Relaxed point defects in Sr2IrSi (R3m)

Each is one defect in a periodic cell, named by the atoms that it adds and removes. Nearby atoms may have rearranged, and its site needn't be the most stable one. Unless it was free, the lattice is the bulk crystal's, which may come from another functional.

One Sr vacancy (Ir12Si12Sr23, net moment 0.3 μB), relaxed in r2SCAN+rVV10:
47
Lattice="-8.2838 2.3913 -8.3483 -2.0709 -8.3696 -8.3483 8.2838 4.7826 33.3933" pbc="T T T"
Sr -8.248 -4.762 -8.363
Si -6.252 -3.61 -6.222
Ir -4.174 -2.41 -6.198
Ir -2.088 -5.904 -6.08
Ir -6.157 1.144 -6.08
Sr -4.139 -4.768 -4.013
Sr -6.199 -1.2 -4.013
Sr -2.039 -3.504 0.036
Sr -4.054 -0.013 0.036
Ir 0.023 -4.678 2.139
Ir -4.04 2.359 2.139
Si -4.244 -2.45 2.179
Si -0.013 -2.242 2.186
Si -1.948 1.11 2.186
Ir -2.158 -1.246 2.282
Sr -2.083 -3.59 4.335
Sr -4.151 -0.009 4.335
Sr -0.017 -0.01 4.404
Sr -4.127 -2.383 8.343
Sr 0.008 -2.386 8.36
Sr -2.063 1.2 8.36
Ir 2.057 -3.542 10.494
Si -2.109 -1.217 10.537
Si 2.113 -1.117 10.488
Ir -0.007 -0.004 10.519
Si 0.089 2.388 10.488
Ir -2.039 3.553 10.494
Sr 0.043 -2.402 12.642
Sr -2.059 1.238 12.642
Sr 2.107 1.216 12.642
Sr 1.981 -1.205 16.721
Sr -0.053 2.318 16.721
Sr 4.13 2.384 16.674
Si 4.109 0.072 18.841
Ir 1.967 1.136 18.84
Si 2.117 3.523 18.841
Ir 4.151 -2.336 18.876
Si -0.154 -0.089 18.867
Ir 0.053 4.763 18.876
Sr 2.048 -1.197 21.02
Sr -0.012 2.372 21.02
Sr 4.103 2.369 21.035
Sr 4.199 -0.064 25.055
Sr 2.044 3.668 25.055
Si 6.222 1.284 27.215
Si 4.223 4.746 27.215
Sr 6.218 3.59 29.382

One Ir vacancy (Ir11Si12Sr24), relaxed in r2SCAN+rVV10:
47
Lattice="-8.2838 2.3913 -8.3483 -2.0709 -8.3696 -8.3483 8.2838 4.7826 33.3933" pbc="T T T"
Sr -4.17 -4.805 -8.361
Sr -6.247 -1.209 -8.361
Ir -2.039 -5.95 -6.179
Si -6.265 -3.617 -6.186
Ir -4.227 -2.44 -6.191
Ir -6.172 1.209 -6.179
Sr -4.185 -4.795 -3.993
Sr -6.245 -1.227 -3.993
Sr -6.179 -3.567 -0.048
Sr -2.032 -3.515 -0.028
Sr -4.06 -0.002 -0.028
Ir 0.015 -4.754 2.171
Si 0.051 -2.367 2.184
Si -4.004 -2.312 2.178
Ir -1.948 -1.125 2.192
Si -2.025 1.228 2.184
Ir -4.109 2.389 2.171
Sr -2.035 -3.513 4.398
Sr -4.06 -0.006 4.398
Sr 0.064 0.037 4.375
Sr -0.01 -2.357 8.47
Sr -2.046 1.17 8.47
Sr 1.995 1.152 8.477
Ir 2.125 -3.708 10.509
Si 2.288 -1.385 10.536
Si -2.327 -1.343 10.53
Si -0.056 2.674 10.536
Ir -2.148 3.694 10.509
Sr -0.02 -2.381 12.569
Sr -2.072 1.173 12.569
Sr 1.995 1.152 12.568
Sr -2.017 -1.165 16.68
Sr 2.079 -1.196 16.669
Sr 0.003 2.399 16.669
Ir 4.046 -2.393 18.855
Si 0.034 0.02 18.857
Si 4.135 -0.008 18.851
Ir 2.108 1.217 18.851
Si 2.061 3.585 18.851
Ir -0.049 4.7 18.855
Sr 2.078 -1.202 21.031
Sr -0.002 2.401 21.031
Sr 4.175 2.41 21.05
Sr 6.138 3.544 25.014
Si 6.136 1.18 27.21
Si 4.09 4.724 27.21
Sr 6.124 3.536 29.421

One Si vacancy (Ir12Si11Sr24, net moment 0.2 μB), relaxed in r2SCAN+rVV10:
47
Lattice="-8.2838 2.3913 -8.3483 -2.0709 -8.3696 -8.3483 8.2838 4.7826 33.3933" pbc="T T T"
Ir -2.407 -5.754 -6.181
Si -6.322 -3.65 -6.204
Ir -4.256 -2.457 -6.195
Ir -6.187 0.793 -6.181
Sr -4.185 -4.772 -3.987
Sr -6.225 -1.238 -3.987
Sr -6.192 -3.575 -0.034
Sr -2.065 -3.583 -0.048
Sr -4.136 0.003 -0.048
Ir -0.041 -4.795 2.149
Ir -4.174 2.362 2.149
Si -4.103 -2.369 2.163
Si -0.08 -2.442 2.165
Ir -2.069 -1.195 2.158
Si -2.155 1.152 2.165
Sr 0.12 0.069 4.128
Sr -2.076 -3.585 4.383
Sr -4.143 -0.006 4.383
Sr -4.117 -2.377 8.307
Sr -0.004 -2.377 8.324
Sr -2.06 1.185 8.324
Sr 2.025 1.169 8.303
Ir 2.141 -3.584 10.515
Si -2.052 -1.185 10.532
Si 2.045 -1.209 10.52
Ir 0 0 10.525
Si -0.025 2.376 10.52
Ir -2.034 3.646 10.515
Sr -0.004 -2.377 12.741
Sr -2.06 1.185 12.741
Sr 2.033 1.174 12.71
Sr -1.928 -1.113 16.92
Sr 1.983 -1.137 16.933
Sr 0.007 2.285 16.933
Ir 4.176 -2.419 18.875
Si 4.275 -0.053 18.875
Ir 2.431 1.403 18.863
Si 2.091 3.729 18.875
Ir -0.007 4.826 18.875
Sr 1.964 -1.133 20.801
Sr 0.001 2.268 20.801
Sr 4.166 2.405 21.06
Sr 4.115 0.005 24.999
Sr 2.061 3.561 24.999
Si 6.176 1.357 27.223
Si 4.263 4.67 27.223
Sr 6.25 3.609 29.455
